Relaxed structures: amorphous As23Se70Te7

A learned potential made each cell by melting and quenching, and DFT then relaxed it at 0 K.

A cell of the glass, with its volume free (As24Se72Te7), relaxed in r2SCAN+rVV10:
103
Lattice="14.5062 0 0 0 14.5062 0 0 0 14.5062" pbc="T T T"
As 11.328 6.669 0.179
As 11.784 12.479 0.17
Se 0.982 12.221 0.896
Te 5.029 12.521 0.921
Se 2.811 0.798 1.105
Se 11.94 1.194 1.088
Se 9.26 7.526 1.114
As 0.122 9.083 1.055
Se 9.707 0.452 1.227
Se 6.719 10.644 1.248
Se 2.382 4.033 1.334
As 2.408 6.507 1.299
Se 6.458 0.09 1.387
Se 11.374 4.612 1.46
Se 7.44 4.273 1.703
Se 2.424 9.578 1.705
Se 0.061 6.781 1.779
As 10.124 9.673 1.758
Se 13.564 10.143 2.997
As 4.016 4.169 3.099
Se 11.813 8.634 3.232
Se 2.164 14.41 3.167
Se 14.4 0.43 3.346
Se 5.712 9.714 3.291
Se 3.475 6.482 3.487
Se 9.671 2.374 3.602
Se 6.243 0.84 3.699
Se 9.155 12.837 3.719
As 7.375 3.047 3.814
Se 6.621 7.686 3.852
Se 0.082 4.385 4.221
Se 11.395 12.799 4.161
As 13.52 2.246 4.763
Se 2.73 3.012 4.848
Se 9.553 5.83 5.048
Se 8.72 7.976 5.192
Te 1.463 9.311 5.207
Te 5.874 11.977 5.431
Se 8.301 11.446 5.541
As 4.667 1.959 5.61
Se 1.376 11.834 5.585
As 9.797 1.253 5.793
Se 11.791 14.379 5.929
Se 14.166 5.337 6.334
Se 5.225 5.39 6.305
Se 3.54 8.735 6.575
Se 3.74 0.112 6.755
Se 0.263 1.673 6.761
Se 11.134 3.023 6.755
Se 7.618 2.673 7.285
Se 14.283 12.187 7.292
Se 5.931 13.895 7.288
Te 9.178 4.704 7.515
As 5.437 3.656 7.87
Te 6.93 6.912 7.921
As 2.694 6.912 8.006
As 14.483 3.644 8.086
Se 10.718 11.132 8.194
Se 12.533 9.711 8.672
Se 0.447 7.43 8.777
Se 6.275 10.456 8.771
Se 2.302 3.792 8.9
Te 2.984 11.266 8.917
Se 8.612 13.624 9.023
Se 11.633 6.309 9.342
Se 0.867 12.811 9.299
Se 11.952 0.021 9.383
Se 6.466 5.078 9.665
Se 3.883 7.792 9.946
As 2.45 1.563 9.973
Se 8.346 7.716 10.128
As 6.773 12.439 10.131
As 10.53 12.652 10.061
Se 10.254 3.151 10.52
As 11.494 8.482 10.466
Se 0.181 1.457 10.734
As 1.016 8.46 10.899
As 6.66 9.253 10.864
Se 7.006 1.975 11.204
Se 11.393 1.216 11.348
As 11.73 4.911 11.33
Se 3.908 11.356 11.3
As 3.648 5.912 11.498
Se 5.179 0.6 11.734
Se 8.017 11.096 11.74
Se 0.36 3.629 11.806
Se 13.323 8.376 12.008
Se 3.444 2.17 12.1
Se 2.441 13.174 12.34
Se 1.478 6.578 12.359
Se 10.09 6.067 12.695
Se 13.002 13.026 12.715
Se 6.766 5.361 13.128
As 1.291 11.236 13.201
Se 7.978 2.213 13.329
Se 4.951 6.839 13.321
Se 3.232 9.911 13.932
Se 14.228 3.337 14.025
Se 9.584 13.279 14.033
As 11.76 3.135 14.144
Te 0.579 14.435 14.131
Se 11.359 10.111 14.244
As 6.136 3.397 14.383

A cell of the glass, with its volume free (As22Se68Te7), relaxed in r2SCAN+rVV10:
97
Lattice="14.2768 0 0 0 14.2768 0 0 0 14.2768" pbc="T T T"
Te 0.106 2.266 -0.001
Se 7.887 0.744 0.1
Se 5.33 10.206 0.1
Se 11.677 11.925 0.119
As 10.209 1.197 0.566
Te 10.673 7.684 0.622
Se 8.294 8.666 0.631
Se 13.99 11.659 0.574
Se 7.524 4.761 0.736
Se 13.684 6.881 0.86
As 3.94 3.097 0.963
Se 9.719 4.53 1.585
Se 1.575 3.418 1.688
Se 10.869 13.422 1.748
Se 2.167 9.47 2.022
As 5.518 13.275 2.128
As 6.374 6.395 2.153
Se 3.472 0.289 2.361
As 13.361 8.655 2.473
Se 9.661 2.39 2.603
As 2.098 7.119 2.613
Se 11.167 7.832 3.149
Se 8.17 10.905 3.135
Se 4.907 11.355 3.544
Te 4.854 4.866 3.663
Se 12.818 1.729 3.763
Se 8.162 6.787 3.791
Se 6.201 1.669 3.857
Se 0.394 0.377 4.146
Se 0.381 7.598 4.216
As 13.481 4.058 4.268
Se 12.646 11.803 4.279
Se 3.768 7.064 4.357
As 3.874 1.387 4.486
Se 2.929 12.073 4.596
Se 7.669 12.69 4.634
Te 7.448 8.975 4.805
Se 9.59 14.032 4.827
Se 1.405 3.851 5.171
As 10.896 10.412 5.203
As 13.924 13.069 5.872
Se 7.111 2.168 6.039
Se 3.778 13.723 6.01
Se 10.36 4.964 6.281
Se 12.663 4.899 6.414
Se 12.11 8.695 6.427
Se 4.477 9.931 6.817
Se 12.436 0.342 7.002
Se 1.069 2.628 7.193
Se 4.344 4.41 7.237
As 10.177 13.802 7.179
Se 5.083 7.682 7.288
Se 1.001 9.147 7.302
Se 10.28 11.424 7.352
Se 5.313 2.22 7.463
Se 9.7 3.322 7.938
As 13.194 10.278 7.89
Se 1.53 6 8.333
Se 2.774 10.37 8.361
As 2.528 3.843 8.724
Se 7.491 6.034 9.038
As 7.162 11.714 8.98
As 11.822 3.055 9.075
Se 7.136 14.125 9.05
Se 10.331 8.121 9.335
Te 0.415 13.933 9.321
As 6.043 7.913 9.464
As 2.216 7.56 10.045
Se 12.376 9.291 9.956
Se 12.14 5.311 10.089
Se 0.369 1.945 10.289
Se 9.14 11.421 10.414
Se 2.701 13.383 10.415
Se 10.416 1.817 10.64
Se 12.564 12.947 10.751
Se 5.623 11.65 10.865
Se 4.369 6.887 10.961
Se 0.696 10.366 10.976
As 14.067 4.538 11.231
As 6.296 13.947 11.343
Se 6.552 3.108 11.498
Te 7.817 5.326 11.477
Se 9.722 7.972 11.586
As 8.018 9.824 11.788
Se 12.023 0.575 11.862
As 4.234 3.701 11.969
Se 1.15 6.55 12.106
As 2.262 11.74 12.117
Se 8.426 13.607 12.491
Te 14.233 8.689 13.106
Se 3.708 1.702 13.275
Se 12.908 4.064 13.269
Se 0.942 13.218 13.588
Se 4.343 5.13 13.919
Se 8.547 10.844 13.903
Se 4.859 12.502 14.15
Se 3.168 9.285 14.188

A cell of the glass, with its volume free (As24Se72Te7), relaxed in r2SCAN+rVV10:
103
Lattice="14.5476 0 0 0 14.5476 0 0 0 14.5476" pbc="T T T"
Se 9.469 9.385 0.038
Se 7.899 0.478 0.08
Se 12.651 6.8 0.083
As 5.874 13.656 0.179
Se 5.676 8.009 0.37
Se 3.158 2.933 0.624
Se 12.162 12.243 0.719
Se 0.85 14.01 0.672
Se 6.672 11.548 1.136
Se 2.819 10.075 1.533
As 10.717 6.878 1.576
As 3.615 7.828 1.576
As 0.369 9.651 1.703
As 13.846 5.728 1.869
Se 7.159 3.793 2.021
Se 4.821 0.224 2.078
As 7.884 1.397 2.283
Se 11.338 9.102 2.333
Se 10.255 1.894 2.455
Se 2.785 3.91 2.744
Se 0.536 7.617 2.977
Te 13.172 13.114 2.952
Se 7.883 7.985 3.116
Se 11.874 5.516 3.239
Se 0.792 2.858 3.415
Se 14.472 10.957 3.694
Se 4.566 13.18 3.806
Se 4.54 7.711 3.911
Se 2.032 0.84 3.992
As 9.823 8.979 4.24
Te 6.453 9.906 4.229
Se 8.932 11.193 4.254
As 10.625 0.969 4.644
As 2.691 9.13 4.799
Se 12.554 2.35 4.866
As 8.176 3.938 4.959
Se 4.711 2.281 5.315
Se 6.384 13.533 5.293
Te 0.482 13.989 5.431
Se 3.969 10.777 5.798
Se 5.938 4.191 5.908
As 1.509 5.653 5.949
Se 8.815 1.933 6.053
Se 9.131 5.792 6.246
Te 13.094 8.671 6.274
Se 7.416 9.605 6.606
Se 13.736 5.407 6.667
Se 2.236 7.772 6.803
As 5.719 0.698 6.89
Se 14.004 1.287 6.852
Se 12.683 11.136 6.899
Te 9.256 12.944 7.37
Se 11.502 14.235 7.36
Se 5.742 8.224 7.611
Te 10.866 8.085 7.847
Se 4.024 13.807 7.845
Se 2.015 4.36 7.983
As 7.627 5.647 8.151
Se 0.614 14.448 8.818
Se 3.906 5.385 8.879
Te 10.926 3.193 9.066
Se 5.317 3.489 9.051
As 13.984 5.594 9.094
Se 13.09 11.142 9.234
As 8.087 14.539 9.179
Se 8.366 3.601 9.262
Se 11.497 5.821 9.265
Se 14.428 7.989 9.372
Se 2.981 10.55 9.549
As 6.705 8.819 9.739
As 11.661 13.723 9.731
Se 3.503 0.188 9.942
Se 8.521 7.163 9.852
Se 7.922 12.334 10.01
As 10.894 10.316 10.052
As 3.028 8.121 10.165
Se 13.581 0.509 10.41
Se 10.016 0.933 10.494
Se 1.496 11.419 11.081
Se 5.525 0.155 11.238
Se 5.206 7.65 11.2
Se 5.389 3.358 11.417
Se 11.328 8.411 11.46
Se 6.059 12.458 11.584
Se 14.269 8.085 11.702
Se 3.117 2.999 11.907
Se 10.966 11.803 12.092
Se 9.235 4.106 12.343
Se 2.127 8.044 12.346
Se 7.902 9.541 12.739
As 12.432 2.684 12.881
Se 2.783 11.928 13.001
Se 0.57 5.07 13.415
Se 7.846 5.613 13.411
As 11.558 9.897 13.428
Se 2.398 14.202 13.394
As 2.964 4.746 13.577
As 13.63 13.399 13.687
As 5.851 10.189 13.854
Se 11.969 0.599 14.009
Se 10.616 3.545 14.225
Se 14.308 3.033 14.337
Se 6.231 4.227 14.46

A cell of the glass, with its volume free (As22Se68Te7), relaxed in r2SCAN+rVV10:
97
Lattice="14.2959 0 0 0 14.2959 0 0 0 14.2959" pbc="T T T"
Se 13.522 6.669 0.43
Se 11.143 9.408 0.437
Se 6.582 12.275 0.4
Se 4.267 1.321 0.602
Se 3.972 9.817 0.824
Te 7.971 5.676 1.009
Se 14.223 13.368 1.381
As 5.31 3.299 1.496
Se 9.888 13.022 1.907
Se 1.547 2.188 2.055
Se 3.545 4.948 2.07
Se 5.203 6.644 2.217
Se 10.191 8.082 2.185
Se 13.531 2.762 2.341
As 9.261 1.025 2.613
Te 7.861 9.082 2.711
Se 12.9 12.112 2.849
As 6.886 12.496 2.776
As 1.117 9.904 3.039
Se 6.89 0.657 3.083
As 4.765 9.811 3.085
Se 7.898 3.984 3.228
Te 11.538 4.933 3.374
Se 4.546 12.195 3.381
Se 13.823 8.036 3.47
Se 13.498 1.396 4.24
Se 2.878 9.035 4.399
Se 0.247 11.612 4.477
Se 3.659 2.827 4.597
Se 9.262 5.323 4.575
Se 12.009 9.04 4.582
Se 10.147 1.193 4.881
Se 0.709 4.852 4.913
Se 4.066 0.559 5.024
Te 8.538 9.366 5.487
As 12.813 5.611 5.599
Se 8.631 11.889 5.726
Se 5.192 3.993 5.97
Te 7.871 1.51 6.065
As 0.214 2.803 6.066
Se 13.097 9.482 6.662
Se 2.416 12.14 6.823
As 2.662 0.235 6.966
Se 12.5 3.691 7.041
As 6.65 12.676 6.968
Se 11.266 13.075 7.112
Se 13.457 13.899 7.141
As 1.736 7.894 7.188
Se 4.05 7.089 7.439
Se 7.788 6.195 7.59
Se 5.68 10.584 7.622
Se 3.963 4.775 7.803
As 11.679 7.95 7.879
Se 9.213 2.757 7.961
Se 0.411 6.299 8.553
Se 4.315 0.014 8.7
As 3.862 11.804 8.734
Se 10.256 9.694 8.763
Se 7.542 4.2 8.871
Se 2.055 9.6 8.875
As 11.891 11.459 8.851
Se 7.992 13.129 9.004
Se 13.265 1.064 9.112
Se 1.029 1.992 9.431
As 7.513 7.687 9.549
Se 13.275 7.732 9.714
As 3.453 8.2 10.392
Se 11.027 3.905 10.544
Se 1.054 12.663 10.541
Se 9.68 7.041 10.555
Se 6.074 6.357 10.789
Se 10.786 12.345 10.841
Se 6.553 12.765 10.782
Se 2.667 4.854 10.858
As 2.161 0.453 11.037
As 10.421 1.567 10.985
As 8.916 4.868 11.166
Se 4.114 3.149 11.588
Se 6.636 10.477 11.572
Se 8.122 1.923 11.652
Se 4.361 10.016 11.834
Se 1.63 8.183 12.023
Se 12.285 11 12.054
As 13.838 12.796 12.428
Se 0.673 1.09 12.947
As 2.21 6.034 12.947
Se 14.261 5.119 13.14
Se 11.092 1.323 13.325
Se 11.786 7.69 13.341
Te 6.08 4.389 13.483
As 8.953 2.325 13.928
Te 2.344 2.763 13.919
Se 9.968 4.59 13.996
Se 7.3 8.331 14.042
Se 0.835 11.781 14.176
Se 8.717 13.266 14.176
As 5.01 7.763 14.281

A cell of the glass, with its volume free (As24Se72Te7), relaxed in r2SCAN+rVV10:
103
Lattice="14.6738 0 0 0 14.6738 0 0 0 14.6738" pbc="T T T"
As 11.849 2.553 0.006
As 6.162 4.124 0.205
Se 12.123 6.148 0.224
As 11.992 11.788 0.597
As 2.736 2.669 0.844
Te 3.043 7.702 0.914
Se 3.807 11.717 0.855
Se 8.503 6.884 0.984
Se 9.682 11.135 0.987
Se 10.761 7.714 1.227
Se 2.158 0.393 1.411
Se 1.025 6.584 1.489
As 8.937 13.335 1.581
Se 0.47 11.208 1.782
Te 4.466 13.887 1.997
Se 11.746 1.34 2.15
Se 8.823 3.5 2.23
Se 12.989 10.454 2.348
Se 6.523 4.034 2.591
Se 7.016 12.439 2.809
Se 6.011 9.224 2.872
Se 3.552 3.283 3.049
Se 12.331 4.822 3.135
Se 3.945 8.194 3.295
Te 7.842 7.548 3.378
As 8.867 1.502 3.596
As 1.394 4.225 3.649
Se 0.827 12.685 3.623
Se 6.441 1.24 3.891
Se 0.304 2.074 3.858
As 12.617 2.605 4.038
Se 10.121 10.443 4.842
Se 6.966 13.756 4.799
Se 13.605 5.751 4.92
Te 2.837 11.869 4.877
Se 11.951 13.636 5.047
As 12.508 7.865 5.183
As 4.454 5.531 5.35
Se 9.479 2.877 5.473
Se 2.234 4.737 5.888
Se 1.936 9.731 6.001
Se 10.43 6.968 6.074
As 10.042 12.533 6.063
Te 3.727 1.089 6.222
Se 6.543 10.662 6.283
Se 6.019 4.063 6.522
Se 7.404 8.48 6.567
As 14.418 10.468 6.653
As 12.085 0.609 6.787
As 9.735 9.122 6.858
Te 1.367 14.641 7.049
Se 9.728 1.151 7.057
Se 4.365 7.047 7.238
Se 13.692 8.228 7.231
Se 5.55 14.543 7.527
Se 14.362 3.639 7.594
Se 4.916 10.803 7.938
Se 11.336 11.771 7.969
As 6.204 5.777 8.217
Se 12.174 3.635 8.551
Se 0.602 1.747 8.733
Se 11.696 13.925 8.819
Se 14.564 11.301 8.915
As 6.095 1.634 9.118
Se 9.052 3.683 9.175
As 3.362 3.56 9.303
As 1.994 10.614 9.858
Se 6.016 11.215 9.981
Se 5.177 4.924 10.206
As 9.283 10.195 10.247
Se 2.927 12.833 10.19
Se 7.572 0.168 10.318
Se 11.45 9.159 10.314
Se 4.113 1.572 10.464
As 6.063 8.796 10.452
Se 8.713 5.596 10.583
As 9.294 1.83 10.801
Se 12.686 3.519 10.835
Se 1.048 14.074 10.835
Se 1.606 4.142 10.894
As 2.894 7.195 11.246
Se 13.42 5.678 11.484
As 12.225 11.153 11.54
Se 9.95 12.014 11.702
Se 8.047 8.743 11.81
Se 1.256 10.499 12.134
Se 4.497 8.697 12.255
Se 12.909 14.317 12.335
Se 0.967 8.182 12.427
Se 8.103 2.826 12.641
Se 9.507 4.735 12.628
Se 2.831 5.184 12.611
Se 11.749 6.871 12.6
Se 1.779 14.488 13.153
Se 4.478 12.187 13.324
Se 6.799 11.817 13.351
Se 11.064 0.447 13.583
Se 12.515 10.062 13.689
Te 7.715 14.094 14.043
Se 14.129 2.456 14.111
As 14.346 14.672 14.262
Se 4.79 2.243 14.371
Se 5.136 6.234 14.558
